Relaxed structures: Fm-3m Ag(100) on P4/mmm MnPt(001)

2 cells of Ag(100) on 1 of MnPt(001), with [010] along [110]; the film is strained by −2.1% and −2.1% in the plane and +2.9% along its normal. The learned potential PET-MAD placed the film on the substrate, for up to three pairs of terminations. DFT then relaxed up to 6 Å on each side of the interface, with the rest of the substrate held and the rest of the film rigid, and the same atoms of each slab alone.

The interface (Ag12Mn8Pt8), relaxed in r2SCAN+rVV10:
28
Lattice="3.9959 0 0 0 3.9959 0 0 0 38.4" pbc="T T F"
Pt 1.998 0 6.591
Pt 0 1.998 6.591
Mn 0 0 8.416
Mn 1.998 1.998 8.416
Pt 1.998 0 10.24
Pt 0 1.998 10.24
Mn 0 0 12.065
Mn 1.998 1.998 12.065
Pt 1.998 0 13.889
Pt 0 1.998 13.889
Mn 0 0 15.707
Mn 1.998 1.998 15.707
Pt 1.998 0 17.558
Pt 0 1.998 17.558
Mn 0 0 19.355
Mn 1.998 1.998 19.355
Ag 1.998 0.001 21.359
Ag 0 1.999 21.359
Ag 0.001 0.001 23.467
Ag 1.999 1.999 23.467
Ag 2 0.001 25.552
Ag 0.002 1.999 25.552
Ag 0.003 0.002 27.651
Ag 2.001 2 27.651
Ag 3.994 1.996 29.758
Ag 1.996 3.994 29.758
Ag 1.996 1.997 31.829
Ag 3.993 3.995 31.829

The strained slab of Fm-3m Ag(100) alone (Ag12), relaxed in r2SCAN+rVV10:
12
Lattice="3.9959 0 0 0 3.9959 0 0 0 24" pbc="T T F"
Ag 1.999 0.002 6.772
Ag 0.001 2 6.772
Ag 0.001 0.002 8.844
Ag 1.999 2 8.844
Ag 2.001 0.002 10.95
Ag 0.003 2 10.95
Ag 0.004 0.003 13.05
Ag 2.002 2.001 13.05
Ag 3.995 1.997 15.157
Ag 1.997 3.995 15.157
Ag 3.995 0 17.228
Ag 1.997 1.998 17.228

The interface (Ag12Mn8Pt8), relaxed in r2SCAN+rVV10:
28
Lattice="3.9959 0 0 0 3.9959 0 0 0 38.4" pbc="T T F"
Mn 0 0 6.552
Mn 1.998 1.998 6.552
Pt 1.998 0 8.377
Pt 0 1.998 8.377
Mn 0 0 10.201
Mn 1.998 1.998 10.201
Pt 1.998 0 12.026
Pt 0 1.998 12.026
Mn 0 0 13.85
Mn 1.998 1.998 13.85
Pt 1.999 0 15.668
Pt 0.001 1.998 15.668
Mn 0.002 0.001 17.551
Mn 2 1.998 17.551
Pt 2.001 0.001 19.287
Pt 0.003 1.999 19.287
Ag 0.005 0.001 21.352
Ag 2.003 1.999 21.352
Ag 2.005 0.002 23.46
Ag 0.007 1.999 23.46
Ag 0.009 0.002 25.548
Ag 2.006 2 25.548
Ag 2.008 0.002 27.643
Ag 0.01 2 27.643
Ag 2.003 1.996 29.75
Ag 0.005 3.994 29.75
Ag 0.005 1.997 31.821
Ag 2.002 3.995 31.821
